Relaxed structures from a DFT study of Co on Sc's site at the coherent twin boundary on (111) in Al3Sc (Pm-3m)

They can include metastable forms and reference structures, such as a clean host or a free molecule. Learned potentials proposed many of the starting structures, and made any amorphous part.

A guest at one site (Al126CoSc41), relaxed in r2SCAN:
168
Lattice="8.6692 -5.0052 0 0 10.0104 0 0 0 32.9508" pbc="T T T"
Sc 5.796 -3.326 1.237
Al 1.469 -0.818 1.24
Al 4.351 -0.822 1.243
Al 7.24 -0.827 1.239
Al 0.026 1.681 1.24
Al 1.463 4.18 1.243
Al 7.249 4.186 1.235
Sc 0.017 6.683 1.237
Al 2.904 6.684 1.239
Sc 2.919 1.685 1.251
Al 5.798 1.682 1.258
Al 4.355 4.181 1.258
Al 4.351 -2.512 3.613
Al 7.241 -2.499 3.6
Sc 0.043 0.025 3.597
Al 2.92 0.028 3.617
Sc 5.79 -0.021 3.598
Al 1.484 2.516 3.617
Al 7.237 2.521 3.594
Al 0 5.025 3.613
Sc 2.877 5.026 3.598
Al 5.801 5.007 3.594
Al 1.456 7.521 3.6
Al 4.426 2.556 3.697
Co 6.217 3.59 5.485
Al 5.774 -1.661 5.945
Al 7.16 0.97 5.942
Al 8.617 3.336 5.932
Al 4.42 5.716 5.942
Al 1.448 5.831 5.945
Al 7.197 5.795 5.932
Sc 8.655 -1.663 5.972
Al 1.439 0.831 5.956
Al 4.363 0.919 5.96
Al 2.977 3.319 5.96
Sc 2.887 8.328 5.972
Al 7.149 4.128 8.143
Al 5.754 1.688 8.228
Al 4.339 4.14 8.228
Al 8.617 -3.459 8.265
Sc 5.764 -3.284 8.304
Al 4.392 -0.764 8.271
Al 7.133 -0.752 8.268
Sc 2.829 1.633 8.315
Al 1.534 4.186 8.271
Sc 0.038 6.635 8.304
Al 2.915 6.554 8.268
Al 1.312 9.193 8.265
Al 5.763 -1.659 10.641
Sc 8.65 -1.68 10.587
Al 1.41 0.814 10.639
Al 4.317 0.828 10.637
Al 7.209 0.832 10.633
Al 2.875 3.325 10.637
Sc 5.761 3.326 10.605
Al 8.642 3.324 10.626
Al 1.444 5.821 10.641
Al 4.325 5.828 10.633
Al 7.199 5.823 10.626
Sc 2.87 8.331 10.587
Al 7.206 -2.513 12.976
Al 2.873 -0.008 12.98
Sc 5.764 -0.004 12.983
Al 8.654 -0.007 12.978
Al 1.429 2.493 12.98
Al 4.317 2.493 12.99
Al 7.21 2.493 12.989
Sc 2.878 4.994 12.983
Al 5.764 4.998 12.989
Sc 8.649 4.994 12.98
Al 1.426 7.498 12.976
Al 4.321 7.498 12.978
Al 8.656 -3.345 15.344
Al 4.324 -0.84 15.345
Al 7.211 -0.84 15.345
Al 5.767 1.663 15.347
Al 1.435 4.165 15.345
Al 4.323 4.164 15.347
Al 7.211 4.164 15.346
Al 2.878 6.665 15.345
Al 1.431 9.169 15.344
Sc 2.876 1.661 15.352
Sc 8.658 1.661 15.352
Sc 5.767 6.667 15.352
Al 5.771 -1.673 17.71
Sc 8.66 -1.673 17.704
Al 1.436 0.829 17.71
Al 4.327 0.83 17.709
Al 7.214 0.83 17.709
Al 2.882 3.333 17.709
Sc 5.771 3.332 17.706
Al 8.66 3.333 17.71
Al 1.436 5.835 17.71
Al 4.325 5.833 17.709
Al 7.216 5.834 17.71
Sc 2.881 8.337 17.704
Al 7.221 -2.505 20.071
Al 2.885 -0.004 20.07
Sc 5.775 -0.003 20.079
Al 8.665 -0.004 20.07
Al 1.439 2.501 20.07
Al 4.332 2.501 20.071
Al 7.218 2.501 20.071
Sc 2.884 5.003 20.079
Al 5.775 5.001 20.071
Sc 8.666 5.003 20.079
Al 1.441 7.506 20.071
Al 4.329 7.506 20.07
Sc 5.779 -3.337 22.44
Al 8.668 -3.335 22.424
Al 4.332 -0.835 22.424
Al 7.225 -0.835 22.424
Sc 2.889 1.668 22.44
Al 5.779 1.67 22.425
Sc 8.668 1.668 22.44
Al 1.442 4.169 22.424
Al 4.335 4.17 22.425
Al 7.222 4.17 22.424
Al 2.889 6.675 22.424
Al 1.445 9.175 22.424
Al 7.3 -4.212 24.77
Sc 2.893 -1.667 24.77
Al 5.782 -1.583 24.77
Al 1.375 0.794 24.771
Al 4.409 0.795 24.77
Al 7.154 0.795 24.771
Sc 0.003 3.339 24.77
Sc 5.782 3.339 24.771
Al 2.893 3.422 24.77
Al 1.52 5.799 24.77
Al 4.265 5.799 24.771
Al 0.002 8.428 24.77
Sc 5.786 -3.333 27.099
Al 1.452 -0.831 27.116
Al 4.34 -0.83 27.116
Al 7.232 -0.83 27.116
Al 0.006 1.673 27.116
Sc 2.896 1.672 27.102
Al 5.786 1.675 27.117
Al 1.451 4.174 27.116
Al 4.344 4.174 27.117
Al 7.228 4.174 27.117
Sc 0.007 6.678 27.099
Al 2.897 6.679 27.116
Al 4.345 -2.496 29.469
Al 7.236 -2.495 29.468
Sc 0.011 0.006 29.462
Al 2.9 0.006 29.471
Sc 5.79 0.007 29.461
Al 1.455 2.509 29.471
Al 4.346 2.509 29.473
Al 7.234 2.509 29.471
Al 0.011 5.011 29.469
Sc 2.9 5.011 29.461
Al 5.79 5.011 29.471
Al 1.457 7.515 29.468
Al 7.24 -4.163 31.83
Sc 2.905 -1.66 31.833
Al 5.793 -1.659 31.829
Al 1.461 0.844 31.832
Al 4.348 0.845 31.833
Al 7.237 0.844 31.831
Sc 0.015 3.346 31.833
Al 2.905 3.344 31.833
Sc 5.793 3.345 31.844
Al 1.459 5.847 31.829
Al 4.349 5.846 31.831
Al 0.015 8.352 31.83

A guest at one site (Al126CoSc41, net moment 0.8 μB), relaxed in r2SCAN:
168
Lattice="8.6692 -5.0052 0 0 10.0104 0 0 0 32.9508" pbc="T T T"
Al 4.313 -0.839 1.249
Sc 2.924 1.673 1.228
Al 5.793 1.659 1.246
Al 4.356 4.166 1.249
Sc 0 6.62 1.22
Al 2.876 6.665 1.246
Sc 5.745 6.679 1.228
Al 7.227 -0.87 1.256
Al 0 1.574 1.334
Al 1.442 4.135 1.256
Al 7.272 4.172 1.293
Al 1.397 9.177 1.293
Al 7.259 -2.571 3.607
Al 2.759 0.003 3.599
Sc 5.772 -0.011 3.605
Al 1.41 2.434 3.607
Al 4.337 2.498 3.599
Al 7.278 2.582 3.582
Al 0 5.002 3.59
Sc 2.897 4.994 3.605
Al 5.91 5.009 3.599
Al 4.332 7.503 3.599
Al 1.391 7.587 3.582
Co 0 0.395 4.137
Al 5.784 -1.656 5.945
Al 4.325 0.844 5.936
Al 7.233 0.872 5.926
Al 2.885 3.349 5.945
Al 4.344 5.849 5.936
Al 1.436 5.877 5.926
Al 0 8.444 5.862
Al 7.217 -4.147 5.967
Sc 2.914 -1.669 5.973
Al 1.452 0.858 5.967
Sc 5.755 3.337 5.973
Sc 0 3.383 5.967
Sc 5.777 -3.317 8.294
Al 1.371 -0.767 8.28
Al 4.414 -0.773 8.291
Al 7.157 -0.766 8.291
Al 0 1.615 8.302
Al 5.782 1.602 8.286
Sc 2.892 1.688 8.294
Al 1.512 4.239 8.291
Al 4.255 4.233 8.291
Al 7.298 4.238 8.28
Al 2.887 6.607 8.286
Sc 0 6.71 8.271
Al 7.22 -4.151 10.638
Sc 2.889 -1.647 10.614
Al 5.781 -1.65 10.636
Al 1.449 0.854 10.638
Al 4.336 0.855 10.636
Al 7.228 0.856 10.628
Sc 0 3.354 10.626
Al 2.888 3.356 10.636
Sc 5.78 3.358 10.614
Al 1.441 5.861 10.628
Al 4.333 5.86 10.636
Al 0 8.358 10.63
Al 4.335 -2.487 12.988
Al 7.222 -2.488 12.99
Sc 0 0.015 12.981
Al 2.89 0.016 12.988
Sc 5.781 0.016 12.98
Al 1.447 2.517 12.99
Al 4.334 2.518 12.988
Al 7.226 2.518 12.987
Al 0 5.023 12.988
Sc 2.888 5.021 12.98
Al 5.779 5.021 12.988
Al 1.443 7.523 12.987
Al 1.444 -0.822 15.349
Al 4.336 -0.822 15.349
Al 7.223 -0.822 15.35
Al 5.779 1.678 15.349
Al 1.446 4.183 15.35
Al 4.333 4.183 15.349
Al 7.225 4.183 15.349
Al 2.89 6.683 15.349
Sc 5.778 -3.325 15.352
Al 0 1.678 15.35
Sc 2.891 1.68 15.352
Sc 0 6.685 15.351
Al 7.225 -4.165 17.711
Sc 2.89 -1.662 17.708
Al 5.78 -1.66 17.711
Al 1.444 0.84 17.711
Al 4.336 0.84 17.711
Al 7.223 0.841 17.711
Sc 0 3.344 17.709
Al 2.889 3.345 17.711
Sc 5.779 3.343 17.708
Al 1.446 5.846 17.711
Al 4.333 5.845 17.711
Al 0 8.35 17.711
Al 4.333 -2.5 20.072
Al 7.226 -2.5 20.072
Sc 0 0.002 20.081
Al 2.89 0 20.072
Sc 5.779 0.002 20.08
Al 1.443 2.506 20.072
Al 4.336 2.506 20.072
Al 7.223 2.506 20.071
Al 0 5.006 20.072
Sc 2.89 5.007 20.08
Al 5.779 5.006 20.072
Al 1.446 7.511 20.071
Al 4.333 -0.837 22.425
Al 7.226 -0.837 22.425
Al 0 1.67 22.424
Sc 2.89 1.666 22.441
Al 5.779 1.668 22.425
Al 1.443 4.168 22.425
Al 4.336 4.168 22.425
Al 7.222 4.168 22.424
Sc 0 6.671 22.441
Al 2.89 6.673 22.425
Sc 5.779 6.671 22.441
Al 1.447 9.173 22.424
Al 5.779 -1.591 24.772
Al 1.372 0.786 24.772
Al 4.407 0.786 24.772
Al 7.152 0.786 24.771
Sc 0 3.329 24.771
Sc 5.781 3.331 24.77
Al 2.89 3.414 24.772
Al 1.517 5.791 24.771
Al 4.262 5.792 24.772
Al 7.297 5.792 24.772
Sc 2.888 8.337 24.77
Al 0 8.42 24.772
Al 4.333 -0.845 27.116
Al 7.226 -0.846 27.117
Al 0 1.66 27.122
Sc 2.89 1.659 27.099
Al 5.779 1.66 27.116
Al 1.443 4.159 27.117
Al 4.336 4.16 27.116
Al 7.224 4.161 27.121
Sc 0 6.663 27.097
Al 2.89 6.665 27.116
Sc 5.779 6.664 27.099
Al 1.445 9.166 27.121
Al 7.225 -2.515 29.473
Al 2.89 -0.014 29.47
Sc 5.779 -0.014 29.462
Al 1.444 2.49 29.473
Al 4.335 2.49 29.466
Al 7.224 2.488 29.469
Al 0 4.987 29.467
Sc 2.89 4.991 29.462
Al 5.779 4.991 29.47
Al 1.445 7.493 29.469
Al 4.334 7.495 29.466
Sc 0 9.996 29.483
Al 5.781 -1.681 31.834
Al 1.447 0.817 31.85
Al 4.335 0.815 31.831
Al 7.222 0.815 31.827
Sc 0 3.316 31.842
Al 2.888 3.324 31.834
Sc 5.779 3.318 31.828
Al 1.447 5.82 31.827
Al 4.334 5.82 31.831
Al 7.222 5.822 31.85
Al 0 8.32 31.841
Sc 2.89 8.323 31.828

A guest at one site (Al126CoSc41, net moment 0.4 μB), relaxed in r2SCAN:
168
Lattice="8.6692 -5.0052 0 0 10.0104 0 0 0 32.9508" pbc="T T T"
Co 3.399 1.962 0.855
Sc 5.764 -3.324 1.231
Al 7.222 -0.838 1.232
Al 4.265 -0.702 1.232
Al 5.766 1.674 1.224
Al 1.524 4.045 1.232
Al 4.333 4.157 1.224
Al 7.236 4.178 1.242
Sc 0.003 6.654 1.231
Al 2.885 6.674 1.232
Al 1.466 -0.767 1.252
Al 0.069 1.654 1.252
Al 4.251 2.455 3.447
Al 2.859 0.039 3.524
Al 1.463 2.457 3.524
Al 4.32 -2.482 3.582
Al 7.217 -2.52 3.585
Sc 5.804 -0.027 3.604
Al 7.201 2.484 3.572
Al 0.011 4.983 3.582
Sc 2.879 5.041 3.604
Al 5.751 4.995 3.572
Sc 8.622 4.978 3.618
Al 1.426 7.511 3.585
Al 5.759 -1.679 5.937
Al 1.425 0.823 5.924
Al 4.313 0.826 5.906
Al 7.211 0.828 5.934
Al 2.872 3.322 5.906
Sc 5.757 3.324 5.931
Al 8.65 3.322 5.943
Al 1.425 5.827 5.937
Al 4.322 5.831 5.934
Al 7.202 5.83 5.943
Sc 8.648 -1.679 5.963
Sc 2.87 8.329 5.963
Al 8.653 -3.431 8.284
Al 4.392 -0.797 8.28
Al 7.135 -0.798 8.284
Al 5.763 1.583 8.277
Sc 2.874 1.66 8.254
Sc 8.655 1.658 8.281
Al 1.506 4.202 8.28
Al 4.252 4.2 8.277
Al 7.275 4.201 8.284
Al 2.876 6.579 8.284
Sc 5.763 6.667 8.281
Al 1.355 9.209 8.284
Al 5.767 -1.674 10.625
Sc 8.657 -1.674 10.612
Al 1.434 0.828 10.623
Al 4.321 0.829 10.622
Al 7.211 0.828 10.625
Al 2.879 3.328 10.622
Sc 5.768 3.331 10.616
Al 8.658 3.331 10.625
Al 1.434 5.831 10.625
Al 4.323 5.831 10.625
Al 7.214 5.832 10.625
Sc 2.878 8.334 10.612
Al 7.216 -2.508 12.983
Al 2.881 -0.003 12.979
Sc 5.77 -0.004 12.974
Al 8.661 -0.004 12.983
Al 1.438 2.497 12.979
Al 4.325 2.497 12.98
Al 7.217 2.497 12.983
Sc 2.881 5 12.974
Al 5.771 5.002 12.983
Sc 8.661 5.001 12.974
Al 1.436 7.503 12.983
Al 4.327 7.503 12.983
Al 8.664 -3.34 15.345
Al 4.33 -0.837 15.345
Al 7.218 -0.836 15.345
Sc 2.885 1.666 15.345
Al 5.775 1.665 15.346
Sc 8.665 1.666 15.348
Al 1.44 4.169 15.345
Al 4.329 4.169 15.346
Al 7.22 4.169 15.346
Al 2.885 6.67 15.345
Sc 5.775 6.671 15.348
Al 1.44 9.174 15.345
Al 7.225 -4.172 17.709
Al 5.778 -1.667 17.709
Sc 8.667 -1.668 17.706
Al 1.443 0.833 17.709
Al 4.334 0.833 17.709
Al 7.222 0.833 17.709
Al 2.888 3.337 17.709
Sc 5.779 3.337 17.707
Al 8.668 3.338 17.709
Al 1.445 5.838 17.709
Al 4.332 5.838 17.709
Sc 2.888 8.34 17.706
Al 4.336 -2.5 20.073
Al 7.228 -2.5 20.073
Sc 0.003 0.002 20.08
Al 2.892 0 20.071
Sc 5.782 0.002 20.081
Al 1.446 2.505 20.071
Al 4.339 2.505 20.071
Al 7.225 2.505 20.073
Al 0.002 5.005 20.073
Sc 2.892 5.007 20.081
Al 5.782 5.005 20.073
Al 1.449 7.51 20.073
Sc 5.786 -3.333 22.448
Al 1.453 -0.831 22.427
Al 4.338 -0.831 22.427
Al 7.231 -0.83 22.427
Al 0.007 1.674 22.427
Sc 2.896 1.672 22.437
Al 5.785 1.675 22.427
Al 1.449 4.173 22.427
Al 4.343 4.173 22.427
Al 7.229 4.174 22.427
Sc 0.007 6.677 22.448
Al 2.896 6.678 22.427
Al 7.309 -4.206 24.776
Sc 2.899 -1.665 24.772
Al 5.787 -1.576 24.776
Al 1.39 0.803 24.779
Al 4.409 0.803 24.778
Al 7.158 0.799 24.775
Sc 0.007 3.343 24.772
Sc 5.791 3.344 24.774
Al 2.899 3.417 24.778
Al 1.529 5.8 24.776
Al 4.271 5.8 24.775
Al 0.012 8.434 24.776
Sc 5.793 -3.329 27.104
Al 1.459 -0.825 27.124
Al 4.344 -0.825 27.123
Al 7.238 -0.827 27.12
Al 0.015 1.676 27.124
Sc 2.9 1.675 27.134
Al 5.791 1.678 27.123
Al 1.457 4.175 27.123
Al 4.349 4.177 27.123
Al 7.239 4.18 27.122
Sc 0.013 6.681 27.104
Al 2.903 6.682 27.12
Al 4.348 -2.495 29.472
Al 7.242 -2.494 29.475
Sc 0.027 0.016 29.481
Al 2.905 0.014 29.502
Sc 5.792 0.01 29.471
Al 1.465 2.509 29.502
Al 4.356 2.515 29.482
Al 7.245 2.518 29.474
Al 0.013 5.013 29.472
Sc 2.905 5.012 29.471
Al 5.803 5.016 29.474
Al 1.461 7.519 29.475
Al 7.261 -4.157 31.848
Al 5.774 -1.646 31.845
Sc 8.65 -1.648 31.827
Al 7.236 0.847 31.831
Sc 5.826 3.364 31.829
Al 1.462 5.824 31.845
Al 4.351 5.844 31.831
Sc 2.897 8.315 31.827
Al 0.03 8.367 31.848
Al 4.336 0.859 31.86
Al 2.912 3.327 31.86
Al 1.533 0.885 31.961
